Relaxed surfaces of Ag3SbO4 (P4122)

Miller indices refer to the conventional cell with roughly a = 7.2 Å, c = 8.7 Å. A slab's termination, or an adsorbate's site, needn't be the most stable one. Unless it was free, the lattice is the bulk crystal's, which may come from another functional.

A (104) slab (60 Ag, 80 O and 20 Sb atoms), relaxed in r2SCAN with the first 60 atoms held:
160
Lattice="7.1499 0 0 0 29.9036 0 0 0 24.8422" pbc="T T F"
O 2.175 12.33 10.468
O 4.975 27.066 10.534
O 3.688 3.305 10.574
O 0.62 18.269 10.604
Ag 0 10.547 10.829
Sb 3.575 25.612 10.794
O 6.53 3.401 10.877
O 3.462 18.359 10.909
Ag 3.575 10.124 10.958
Ag 0 24.937 11
O 4.971 24.254 11.06
O 2.179 24.338 11.332
Ag 1.877 1.276 11.377
Ag 5.86 1.276 11.377
O 2.179 8.117 11.421
Ag 1.29 16.227 11.377
Ag 5.273 16.227 11.377
O 4.971 8.201 11.694
Ag 0 7.518 11.754
O 3.462 14.096 11.844
Ag 3.575 22.331 11.796
Ag 0 21.908 11.925
O 6.53 29.054 11.877
Sb 3.575 6.843 11.96
O 0.62 14.186 12.15
O 4.975 5.389 12.22
O 3.688 29.15 12.18
O 2.175 20.125 12.286
Sb 1.996 12.808 12.421
Ag 5.715 12.808 12.421
Ag 1.435 27.76 12.421
Sb 5.154 27.76 12.421
O 2.175 5.492 12.556
O 4.975 20.228 12.622
O 0.62 11.431 12.693
O 3.688 26.37 12.662
Ag 0 3.709 12.917
Sb 3.575 18.774 12.882
Ag 3.575 3.286 13.046
O 3.462 11.521 12.998
O 6.53 26.466 12.965
O 4.971 17.416 13.148
Ag 0 18.099 13.089
O 2.179 17.499 13.421
O 2.179 1.279 13.51
Ag 1.29 9.389 13.465
Ag 5.273 9.389 13.465
Ag 1.877 24.341 13.465
Ag 5.86 24.341 13.465
Ag 0 0.68 13.842
O 4.971 1.363 13.783
O 3.462 7.258 13.933
Ag 3.575 15.493 13.885
Sb 3.575 0.005 14.048
Ag 0 15.07 14.014
O 6.53 22.216 13.965
O 0.62 7.348 14.238
O 3.688 22.312 14.269
O 4.975 28.455 14.309
O 2.175 13.287 14.375
O 2.524 21.126 6.717
O 3.166 27.347 7.043
O 6.365 12.427 7.245
Ag 0.408 20.897 7.323
Ag 3.953 29.19 7.536
Ag 1.305 12.749 7.659
O 4.703 18.518 7.7
O 2.318 3.823 7.8
Sb 3.751 20.212 7.809
O 5.397 21.308 7.777
O 3.887 9.999 7.893
Ag 0.167 3.733 8.044
O 3.565 12.771 8.046
O 0.871 24.881 7.967
O 0.406 27.58 8.073
O 4.71 1.184 8.154
Sb 1.982 26.42 8.19
Sb 5.137 11.441 8.263
Ag 5.849 25.772 8.301
O 2.156 19.024 8.44
O 5.105 3.911 8.476
Ag 1.746 10.179 8.567
Ag 6.931 1.078 8.742
Sb 3.503 2.603 8.682
Ag 3.404 16.885 8.673
Ag 1.704 6.083 8.836
O 6.603 10.082 8.79
O 3.583 25.245 8.836
Ag 3.789 8.128 8.953
Ag 6.388 18.146 8.951
Ag 1.113 23.04 9.049
Ag 6.594 7.99 9.092
O 2.037 1.354 9.222
Ag 5.243 22.969 9.219
O 2.236 14.994 9.257
Ag 0.05 14.679 9.389
O 5.057 14.944 9.629
O 6.672 5.941 9.69
O 3.45 20.89 9.697
Sb 3.566 13.686 9.841
Ag 7.039 28.447 9.873
O 3.755 6.147 10.013
Ag 2.813 29.076 9.967
O 4.954 12.084 10.119
O 0.717 21.119 10.067
O 2.105 26.869 10.177
Sb 5.231 4.744 10.286
Sb 1.993 19.608 10.315
Ag 5.63 20.298 10.374
Ag 1.533 4.116 10.735
Ag 1.517 21.371 14.195
Ag 5.636 5.344 14.482
Sb 2.003 6.021 14.539
Sb 5.188 20.871 14.554
O 2.059 28.695 14.605
O 4.97 13.484 14.715
O 0.715 4.518 14.768
O 3.692 19.518 14.763
Ag 0.01 26.943 14.934
Sb 3.572 11.956 14.96
O 3.453 4.736 15.159
O 5.121 10.727 15.184
O 6.552 19.638 15.21
Ag 0.148 10.967 15.402
Ag 1.557 18.805 15.423
Ag 5.249 2.687 15.616
O 2.321 10.59 15.598
O 1.918 24.131 15.608
Ag 6.074 17.531 15.658
Ag 1.094 2.613 15.793
Ag 6.38 7.517 15.892
O 3.588 0.332 16.026
O 6.665 15.455 16.093
Ag 6.826 24.298 16.097
Ag 4.641 26.874 16.102
Ag 1.806 15.645 16.215
Sb 3.519 22.99 16.157
O 2.182 6.622 16.398
Ag 3.467 8.798 16.355
O 5.14 21.731 16.356
O 4.649 24.514 16.441
Sb 5.131 14.222 16.532
Ag 5.839 29.827 16.535
Sb 1.919 29.106 16.553
O 3.936 15.693 16.667
Ag 2.047 25.988 16.708
O 0.292 28.011 16.714
O 3.584 12.804 16.811
Ag 0.298 21.652 16.753
O 0.871 0.77 16.869
O 5.417 4.373 17.039
Sb 3.757 5.445 17.051
Ag 1.288 13.007 17.087
O 4.723 7.15 17.212
O 2.393 21.879 17.189
Ag 5.245 10.964 17.522
O 2.998 27.834 17.468
Ag 0.433 4.752 17.556
O 6.28 13.083 17.569
O 2.564 4.552 18.185

A (112) slab (48 Ag, 64 O and 16 Sb atoms), relaxed in r2SCAN with the first 48 atoms held:
128
Lattice="10.1114 0 0 0 13.3618 0 0 0 27.5368" pbc="T T F"
O 1.102 10.155 11.757
O 1.069 13.015 11.752
Ag 4.144 13.128 11.886
Sb 3.939 6.292 12.02
Ag 3.543 9.71 11.953
O 0.91 2.579 12.11
O 7.034 2.625 12.114
Ag 3.728 2.889 12.074
O 1.979 6.396 12.118
O 5.966 6.443 12.122
Sb 8.995 2.729 12.212
Ag 8.784 6.133 12.157
Ag 9.199 9.255 12.346
Ag 8.599 12.673 12.279
O 6.125 9.368 12.48
O 6.158 12.228 12.475
O 3.953 4.716 13.193
Ag 5.968 1.194 13.538
O 4.146 7.641 13.508
Ag 1.513 4.456 13.606
O 8.133 7.638 13.555
O 9.042 1.31 13.67
Sb 6.172 7.72 13.672
Ag 1.327 10.997 13.727
Ag 1.327 7.56 13.81
Ag 1.513 0.739 13.931
O 9.042 3.885 13.867
Sb 6.172 10.837 13.865
Ag 5.968 4.002 13.998
O 4.146 10.917 14.028
O 8.133 10.92 13.982
O 3.953 0.48 14.343
O 6.158 6.33 15.062
O 6.125 9.189 15.057
Ag 9.199 9.302 15.191
Sb 8.995 2.467 15.325
Ag 8.599 5.884 15.258
O 0.91 2.617 15.427
O 7.034 2.571 15.423
O 5.966 12.114 15.415
O 1.979 12.161 15.419
Ag 8.784 12.425 15.379
Ag 3.728 2.307 15.462
Sb 3.939 12.265 15.517
Ag 3.543 8.848 15.584
Ag 4.144 5.429 15.651
O 1.069 5.542 15.785
O 1.102 8.402 15.78
O 8.598 11.062 7.124
O 4.966 12.937 7.154
Sb 6.103 4.68 7.32
Ag 6.783 12 7.335
O 8.1 4.766 7.619
O 3.962 4.882 7.634
Ag 2.805 0.636 7.825
O 3.801 8.024 7.765
Ag 5.58 1.339 7.977
Ag 1.776 8.471 8.21
Ag 9.514 3.496 8.426
Ag 8.857 6.5 8.398
Ag 5.413 9.275 8.382
O 5.992 3.213 8.642
O 5.919 6.232 8.638
O 9.748 8.349 8.711
Sb 9.102 10.178 8.693
O 0.996 10.529 8.673
Ag 4.28 11.94 8.846
O 1.926 6.417 8.897
Sb 3.913 6.397 8.889
Ag 3.462 3.106 8.964
O 1.207 2.637 9.115
O 1.162 13.222 9.189
O 7.345 9.602 9.348
Ag 7.723 0.219 9.49
Ag 0.775 5.128 10.125
O 9.268 11.416 10.23
Ag 7.014 7.534 10.33
O 3.976 5.062 10.433
Sb 1.213 11.586 10.358
O 4.024 7.626 10.526
O 3.14 11.377 10.461
Sb 1.142 1.325 10.552
Ag 6.455 11.174 10.592
O 3.111 1.385 10.681
O 9.215 1.395 10.688
Ag 6.243 4.146 10.736
Ag 0.887 7.885 10.822
O 9.076 4.338 11.064
O 9.076 0.857 16.473
Ag 0.887 10.673 16.715
Ag 6.243 1.05 16.801
O 9.215 3.801 16.849
O 3.111 3.81 16.856
Ag 6.455 7.383 16.945
Sb 1.142 3.871 16.985
O 4.024 10.931 17.01
O 3.976 0.133 17.104
O 3.14 7.18 17.076
Sb 1.213 6.972 17.179
Ag 7.014 11.024 17.206
O 9.268 7.142 17.306
Ag 0.775 0.067 17.412
Ag 7.723 4.977 18.047
O 7.345 8.956 18.189
O 1.162 5.336 18.348
O 1.207 2.558 18.421
Ag 3.462 2.089 18.573
O 1.926 12.141 18.64
Sb 3.913 12.16 18.648
Ag 4.28 6.617 18.691
Sb 9.102 8.379 18.844
O 9.748 10.208 18.826
O 5.992 1.983 18.895
O 0.996 8.029 18.864
O 5.919 12.326 18.899
Ag 9.514 1.699 19.11
Ag 8.857 12.057 19.138
Ag 5.413 9.283 19.155
Ag 1.776 10.087 19.327
Ag 5.58 3.857 19.559
Ag 2.805 4.56 19.712
O 3.801 10.534 19.772
O 3.962 0.313 19.903
O 8.1 0.43 19.917
Sb 6.103 0.516 20.217
Ag 6.783 6.558 20.202
O 4.966 5.621 20.383
O 8.598 7.495 20.412

A (101) slab (24 Ag, 32 O and 8 Sb atoms), relaxed in r2SCAN with the first 26 atoms held:
64
Lattice="7.1499 0 0 0 11.2879 0 0 0 26.5521" pbc="T T F"
O 2.175 9.771 11.101
O 3.462 0.717 11.266
O 0.62 0.961 11.47
Ag 3.575 3.011 12.188
Ag 0 8.489 12.391
Ag 0 2.731 12.53
Ag 1.877 5.61 12.46
Ag 5.86 5.61 12.46
Sb 1.996 11.254 12.46
Ag 5.715 11.254 12.46
Ag 3.575 8.209 12.733
O 0.62 10.259 13.45
O 3.462 10.503 13.654
O 2.175 1.448 13.819
O 4.975 1.72 14.042
O 6.53 4.12 14.056
O 2.179 6.797 14.232
O 3.688 4.368 14.255
O 4.971 7.017 14.413
Ag 0 6.483 14.841
Sb 3.575 0.655 15.065
Ag 1.435 3.345 15.227
Sb 5.154 3.345 15.227
Ag 1.29 8.989 15.227
Ag 5.273 8.989 15.227
Sb 3.575 6.035 15.388
O 3.403 4.117 7.969
Ag 3.033 2.065 8.18
O 2.312 0.139 8.686
O 5.304 6.201 8.67
O 3.897 9.009 8.65
O 6.895 8.742 8.911
O 5.196 0.302 9.122
Ag 0.153 11.022 9.081
Sb 3.766 5.167 9.489
Ag 0.081 5.274 9.569
Sb 5.271 7.982 9.645
Ag 1.547 7.831 9.674
Sb 3.643 10.579 9.838
Ag 5.365 2.223 9.931
Ag 1.224 2.597 10.07
O 2.04 4.682 10.448
O 3.523 6.931 10.36
O 4.936 4.186 10.679
O 6.378 7.087 11.029
O 4.896 9.45 11.003
Ag 0.014 0.254 15.403
O 4.955 10.942 16.11
O 3.682 2.293 16.208
O 2.205 11.178 16.244
O 6.538 2.63 16.443
O 4.961 4.962 16.389
O 2.065 5.417 16.564
O 3.629 7.37 16.913
O 0.468 7.901 16.969
Ag 1.618 1.634 17.601
Ag 5.8 6.721 17.732
Ag 3.738 9.738 17.71
Ag 0.167 4.126 17.802
Ag 6.021 0.839 17.863
Sb 1.876 6.968 17.909
Ag 0.792 10.094 18.083
O 0.799 5.802 18.978
O 2.329 8.514 18.976

A (211) slab (48 Ag, 64 O and 16 Sb atoms), relaxed in r2SCAN with the first 47 atoms held:
128
Lattice="11.2879 0 0 -2.2303 13.1743 0 0 0 26.2027" pbc="T T F"
O 2.472 8.883 10.986
Ag 6.219 10.546 10.966
O 3.662 3.218 11.318
O 3.203 6.04 11.291
O 8.356 5.414 11.427
O 8.959 2.904 11.517
Ag 5.069 1.095 11.631
Ag 10.713 1.174 11.754
Ag 3.712 11.569 11.84
Sb 3.954 7.839 11.875
O 1.349 12.566 11.934
Sb 4.644 4.794 11.962
Ag 9.598 7.904 11.974
Sb 10.024 4.523 12.137
Ag 8.725 10.922 12.259
O 6.311 3.781 12.482
O 5.437 6.6 12.461
O 4.949 9.418 12.493
O -0.503 6.252 12.683
O 0.176 3.4 12.997
O 1.18 0.247 13.234
O -0.2 10.599 13.205
Ag 2.47 2.564 13.403
O 4.247 13.111 13.438
Ag 1.189 8.981 13.513
O 2.959 7.754 13.568
Ag 6.719 8.864 13.589
Ag 6.219 12.265 13.626
Ag 7.668 2.106 13.699
Sb 0.575 12.329 13.726
O 3.882 4.582 13.762
Ag 7.334 5.82 13.847
O 9.231 4.236 13.989
Ag 1.69 5.899 13.969
O 9.963 1.393 14.294
O 8.19 11.745 14.321
O 3.827 0.767 14.43
O 2.2 11.431 14.52
Ag 9.598 9.622 14.634
Ag -0.817 6.922 14.843
Ag 3.954 9.701 14.756
Sb 10.713 3.192 14.877
O 8.108 7.919 14.937
Sb 0.115 0.147 14.965
Ag 5.069 3.257 14.977
Sb 3.265 13.051 15.14
Ag 4.196 6.275 15.261
O 0.014 6.592 7.333
O -0.907 9.351 7.268
O 4.369 9.211 7.446
Ag 5.256 11.261 7.429
Ag 1.429 5.041 7.714
Ag 6.292 8.453 7.798
O 6.512 13.014 7.819
O 4.007 0.524 7.952
O 3.087 3.822 7.979
Sb 0.565 8.302 8.015
Ag 1.882 2.075 8.071
O 7.724 10.569 8.092
Ag 8.251 1.899 8.185
Ag 6.792 5.824 8.183
O 0.068 0.82 8.296
O 1.658 9.939 8.332
Ag 9.683 5.534 8.43
O 8.216 7.788 8.391
O 2.304 7.485 8.562
Ag 0.266 12.425 8.564
Ag 3.995 5.768 8.718
Sb 8.132 12.411 8.703
O 8.06 3.996 8.876
Sb 9.183 9.422 8.866
Ag 3.083 12.479 8.938
Ag 4.485 2.356 9.109
Sb 3.351 9.14 9.1
O -1.463 11.362 9.239
Ag 10.726 2.689 9.282
O -0.446 8.485 9.687
O 4.124 10.825 9.751
O 4.732 7.984 10.016
O 6.561 2.074 10.232
O 5.724 4.893 10.222
O -0.319 4.587 10.419
Ag 1.748 3.831 10.507
O 7.575 12.528 10.551
Ag 7.835 0.35 10.674
Sb 7.338 3.797 10.713
Ag 7.065 7.402 10.714
O 8.448 9.359 10.701
Ag 2.231 0.966 10.768
Ag 0.706 10.603 10.811
Ag 0.972 6.734 10.854
O 0.948 1.954 15.389
O 0.572 4.675 15.54
O -0.437 12.345 15.484
O 6.266 1.573 15.701
O 4.723 11.896 15.971
O 5.792 8.921 16.123
O 6.558 5.972 16.249
O -0.268 8.65 16.281
Ag 7.163 11.146 16.487
O 9.801 3.11 16.612
Ag 8.095 4.442 16.577
Ag 1.735 8.013 16.609
Ag 2.315 4.072 16.734
O 10.696 0.068 16.809
Ag 2.997 1.358 16.785
Sb 7.367 7.7 16.765
Ag 8.339 1.374 16.991
O 2.476 12.702 17.023
Ag 0.882 10.895 17.087
O 3.641 7.421 17.243
Ag 5.189 4.738 17.387
Ag 0.05 5.67 17.437
O 8.379 9.306 17.397
O 8.955 6.829 17.513
Ag 0.337 2.035 17.777
Sb 4.776 8.865 17.801
Sb 4.132 11.865 17.845
O 3.159 10.124 17.897
Ag -1.752 11.76 17.928
O 3.796 3.286 17.993
Sb -1.172 8.473 18.009
Ag 5.491 1.935 18.188
O 5.586 10.627 18.382
O 6.214 7.758 18.455
O 6.938 0.299 18.643
O -0.647 10.165 18.759
O -0.001 7.259 18.869

A (102) slab (36 Ag, 48 O and 12 Sb atoms), relaxed in r2SCAN with the first 40 atoms held:
96
Lattice="7.1499 0 0 0 16.7564 0 0 0 25.7633" pbc="T T F"
O 4.975 0.369 10.809
O 2.175 8.555 10.927
Ag 1.29 4.553 11.018
Ag 5.273 4.553 11.018
Ag 1.877 12.931 11.018
Ag 5.86 12.931 11.018
O 2.175 0.552 11.109
O 4.975 8.738 11.227
Sb 3.575 7.395 11.841
Ag 0 15.672 11.903
O 3.462 2.605 12.002
O 6.53 10.998 12.032
Ag 3.575 15.295 12.133
Ag 0 6.792 12.209
O 0.62 2.768 12.275
O 3.688 11.167 12.302
O 4.971 6.146 12.437
O 2.179 6.295 12.68
Sb 1.996 1.502 12.882
Ag 5.715 1.502 12.882
Ag 1.435 9.881 12.882
Sb 5.154 9.881 12.882
O 2.179 13.467 13.083
O 4.971 13.615 13.326
O 0.62 0.236 13.488
O 3.688 8.595 13.461
Ag 3.575 4.467 13.63
Ag 0 12.969 13.554
O 6.53 8.763 13.731
O 3.462 0.399 13.761
Ag 0 4.089 13.86
Sb 3.575 12.367 13.922
O 4.975 11.024 14.537
O 2.175 2.453 14.654
Ag 1.877 6.83 14.745
Ag 5.86 6.83 14.745
Ag 1.29 15.208 14.745
Ag 5.273 15.208 14.745
O 2.175 11.207 14.836
O 4.975 2.636 14.954
O 2.297 14.251 6.809
Ag 0.18 14.597 7.082
O 5.103 14.716 7.556
O 3.192 8.175 7.764
Ag 4.018 10.083 7.759
O 4.74 12.03 7.954
Sb 3.493 13.529 8.072
O 6.621 0.21 8.346
Ag 6.958 12.292 8.496
Ag 1.584 16.573 8.451
O 3.703 0.442 8.595
Ag 6.572 4.702 8.685
O 0.318 8.551 8.714
Ag 3.478 4.64 8.762
O 1.268 5.84 8.877
O 2.057 12.383 8.932
Ag 5.488 7.544 8.967
Sb 1.964 7.614 9.094
Sb 5.206 15.943 9.144
O 2.251 2.835 9.37
Ag 0.135 2.083 9.6
O 5.085 2.963 9.596
O 3.706 14.593 9.719
O 3.577 6.639 9.985
Ag 2.924 10.619 10.149
O 6.476 14.773 10.124
Sb 3.591 1.692 10.169
Ag 7.043 10.024 10.19
Sb 3.583 1.311 15.566
Ag 7.069 9.735 15.553
O 6.488 4.96 15.671
O 3.533 13.169 15.752
Ag 0.218 1.071 15.887
O 3.653 5.028 16.05
O 5.09 0.055 16.177
O 2.267 0.199 16.438
Sb 5.212 3.815 16.612
Sb 1.924 12.132 16.6
O 2.003 7.302 16.831
O 1.209 13.914 16.866
Ag 5.35 11.877 16.976
Ag 3.404 15.089 16.961
O 0.312 11.182 17.053
Ag 6.667 15.241 17.053
O 3.794 2.454 17.233
Ag 6.955 7.489 17.228
O 6.619 2.728 17.446
Ag 1.643 3.286 17.383
Sb 3.421 6.178 17.639
O 4.713 7.617 17.635
Ag 3.798 9.506 17.555
O 3.179 11.499 17.875
O 5.071 4.976 18.221
Ag 5.486 0.973 18.306
Ag 0.112 5.217 18.691
O 2.273 5.314 18.884

A (102) slab (36 Ag, 48 O and 12 Sb atoms), relaxed in r2SCAN with the first 40 atoms held:
96
Lattice="7.1499 0 0 0 16.7564 0 0 0 25.7633" pbc="T T F"
O 4.975 0.369 10.809
O 2.175 8.555 10.927
Ag 1.29 4.553 11.018
Ag 5.273 4.553 11.018
Ag 1.877 12.931 11.018
Ag 5.86 12.931 11.018
O 2.175 0.552 11.109
O 4.975 8.738 11.227
Sb 3.575 7.395 11.841
Ag 0 15.672 11.903
O 3.462 2.605 12.002
O 6.53 10.998 12.032
Ag 3.575 15.295 12.133
Ag 0 6.792 12.209
O 0.62 2.768 12.275
O 3.688 11.167 12.302
O 4.971 6.146 12.437
O 2.179 6.295 12.68
Sb 1.996 1.502 12.882
Ag 5.715 1.502 12.882
Ag 1.435 9.881 12.882
Sb 5.154 9.881 12.882
O 2.179 13.467 13.083
O 4.971 13.615 13.326
O 0.62 0.236 13.488
O 3.688 8.595 13.461
Ag 3.575 4.467 13.63
Ag 0 12.969 13.554
O 6.53 8.763 13.731
O 3.462 0.399 13.761
Ag 0 4.089 13.86
Sb 3.575 12.367 13.922
O 4.975 11.024 14.537
O 2.175 2.453 14.654
Ag 1.877 6.83 14.745
Ag 5.86 6.83 14.745
Ag 1.29 15.208 14.745
Ag 5.273 15.208 14.745
O 2.175 11.207 14.836
O 4.975 2.636 14.954
O 2.295 14.276 6.822
Ag 0.176 14.596 7.09
O 5.105 14.725 7.556
O 3.193 8.183 7.763
Ag 4.015 10.091 7.755
O 4.741 12.037 7.942
Sb 3.493 13.534 8.073
O 6.625 0.219 8.354
Ag 1.584 16.586 8.449
Ag 6.958 12.287 8.499
O 3.704 0.44 8.595
Ag 6.571 4.717 8.685
O 0.32 8.554 8.714
Ag 3.462 4.635 8.777
O 1.274 5.843 8.869
O 2.06 12.385 8.929
Ag 5.491 7.547 8.971
Sb 1.966 7.619 9.092
Sb 5.208 15.945 9.148
O 2.244 2.822 9.362
Ag 0.122 2.089 9.618
O 5.079 2.963 9.593
O 3.71 14.592 9.722
O 3.58 6.642 9.981
O 6.479 14.773 10.12
Sb 3.589 1.69 10.172
Ag 7.045 10.023 10.194
Ag 2.93 10.62 10.15
Sb 3.58 1.318 15.559
Ag 7.048 9.728 15.573
O 6.503 4.956 15.675
O 3.573 13.143 15.765
O 3.672 5.027 16.041
O 5.083 0.072 16.144
Ag 0.191 0.774 16.077
O 2.293 0.177 16.45
Sb 5.226 3.8 16.609
Sb 1.945 12.105 16.612
O 2.026 7.306 16.826
O 1.26 13.9 16.834
Ag 5.395 12.012 16.907
Ag 3.46 15.074 16.979
O 0.306 11.194 17.062
Ag 6.467 14.82 17.128
O 3.782 2.459 17.227
Ag 6.985 7.459 17.224
Ag 1.617 3.262 17.317
O 6.613 2.694 17.44
Ag 3.869 9.511 17.539
Sb 3.443 6.172 17.631
O 4.746 7.607 17.601
O 3.202 11.475 17.88
O 5.088 4.97 18.216
Ag 5.428 0.951 18.313
Ag 0.136 5.188 18.685
O 2.291 5.319 18.878

A (203) slab (60 Ag, 80 O and 20 Sb atoms), relaxed in r2SCAN with the first 66 atoms held:
160
Lattice="7.1499 0 0 0 27.6635 0 0 0 27.4459" pbc="T T F"
O 2.179 7.465 11.499
Ag 0 14.197 11.466
O 0.62 3.917 11.573
Ag 0 0.049 11.723
O 2.175 20.528 11.715
Sb 3.575 13.649 11.912
O 3.688 9.85 11.963
O 4.975 20.75 11.987
Ag 3.575 27.37 12.002
O 6.53 10.053 12.208
Sb 1.996 2.744 12.344
Ag 5.715 2.744 12.344
Ag 1.29 16.576 12.344
Ag 5.273 16.576 12.344
O 6.53 23.098 12.481
Ag 3.575 5.782 12.686
O 4.975 12.401 12.701
O 3.688 23.302 12.725
Sb 3.575 19.502 12.777
Ag 0 5.439 12.966
O 2.175 12.623 12.974
O 0.62 1.571 13.116
Ag 0 18.955 13.223
O 2.179 25.686 13.19
O 3.462 1.77 13.364
O 4.971 25.866 13.411
Ag 1.877 8.274 13.473
Ag 5.86 8.274 13.473
O 4.971 18.345 13.536
Ag 1.435 22.106 13.473
Sb 5.154 22.106 13.473
O 3.462 14.778 13.582
Ag 0 25.257 13.723
O 0.62 14.977 13.831
O 2.179 18.525 13.757
O 2.175 3.925 13.973
Ag 0 11.109 13.981
O 4.975 4.146 14.245
O 3.688 20.91 14.221
Sb 3.575 24.709 14.169
Ag 3.575 10.766 14.26
O 6.53 21.113 14.466
Sb 1.996 13.804 14.602
Ag 5.715 13.804 14.602
Ag 1.29 27.636 14.602
Ag 5.273 27.636 14.602
O 6.53 6.495 14.738
Ag 3.575 16.842 14.944
Sb 3.575 2.899 15.035
O 3.688 6.698 14.983
O 4.975 23.461 14.959
Ag 0 16.499 15.223
O 2.175 23.683 15.231
O 2.179 9.083 15.447
O 0.62 12.631 15.373
Ag 0 2.351 15.481
O 3.462 12.829 15.622
Ag 1.435 5.502 15.731
Sb 5.154 5.502 15.731
O 4.971 9.263 15.668
Ag 1.877 19.334 15.731
Ag 5.86 19.334 15.731
O 4.971 1.741 15.793
O 3.462 25.838 15.84
O 2.179 1.922 16.015
Ag 0 8.653 15.981
O 2.538 25.952 6.622
Ag 0.408 26.185 6.98
O 5.353 26.513 7.369
Ag 1.73 0.821 7.857
O 5.088 23.86 7.943
Sb 3.77 25.267 7.874
O 6.81 1.17 8.22
O 3.843 1.293 8.213
Ag 4.131 22.077 8.475
Ag 0.117 23.958 8.611
O 3.568 20.097 8.746
O 2.373 24.128 8.798
Sb 5.355 0.118 8.912
O 2.241 3.703 8.919
O 5.173 3.694 9.15
Ag 0.126 3.239 9.197
O 2.198 9.059 9.266
O 0.657 20.645 9.362
O 1.457 17.887 9.493
O 3.853 26.415 9.479
Sb 3.646 2.61 9.712
O 5.046 9.762 9.745
Ag 5.658 20.028 9.678
Sb 2.188 19.599 9.941
Ag 1.622 26.458 9.89
Ag 1.064 10.712 9.99
O 6.534 26.565 10.019
Ag 5.115 5.527 10.053
Ag 1.995 5.574 10.177
Ag 3.2 16.428 10.277
Ag 6.721 17.493 10.355
O 4.967 1.232 10.534
Sb 3.563 8.632 10.501
O 6.765 12.149 10.462
O 3.765 12.327 10.461
O 2.229 1.547 10.758
Ag 0.037 8.054 10.795
Ag 0.152 22.093 10.803
Ag 2.932 23.65 10.777
O 4.937 7.333 11.008
O 2.156 14.66 11.015
O 3.611 18.532 11.024
Sb 5.225 11.15 11.141
Ag 5.871 24.771 11.105
O 5.024 14.871 11.205
O 3.544 3.684 11.451
Ag 7.057 22.364 16.134
O 2.181 14.992 16.215
O 3.707 4.28 16.533
Sb 3.581 8.092 16.451
O 4.981 15.23 16.472
Ag 1.496 10.971 16.577
O 6.509 4.424 16.675
Ag 5.112 11.073 16.779
Sb 1.917 24.905 16.823
O 6.539 17.62 16.894
O 1.286 26.733 16.963
Ag 3.515 0.186 17.088
O 4.97 6.828 17.214
O 3.707 17.739 17.24
Sb 3.587 14.009 17.278
Ag 5.309 24.76 17.284
Ag 6.419 27.503 17.259
O 2.03 7.136 17.382
O 0.256 24.076 17.354
O 2.051 20.106 17.722
Ag 0.028 13.224 17.822
Ag 5.719 2.522 17.94
Ag 1.443 2.815 17.928
O 4.978 12.773 18.009
Sb 5.262 16.596 17.967
Ag 7.004 20.327 18.079
Ag 3.799 22.354 18.058
O 3.172 24.373 18.148
O 3.487 9.079 18.187
Ag 0.171 5.291 18.417
O 2.183 13.187 18.368
O 4.761 20.509 18.427
Ag 3.305 5.009 18.603
Ag 6.768 9.892 18.553
Sb 3.474 19.082 18.665
O 3.811 15.358 18.762
Ag 1.63 16.139 18.762
O 6.646 15.588 18.899
Sb 2.167 7.896 19.231
Ag 2.05 11.32 19.201
O 5.125 17.971 19.402
Ag 5.634 7.265 19.671
O 0.616 6.842 19.778
Ag 0.173 18.262 19.825
O 3.515 6.81 20.026
O 1.359 9.488 19.959
Ag 5.466 14.04 20.012
O 2.326 18.406 20.017
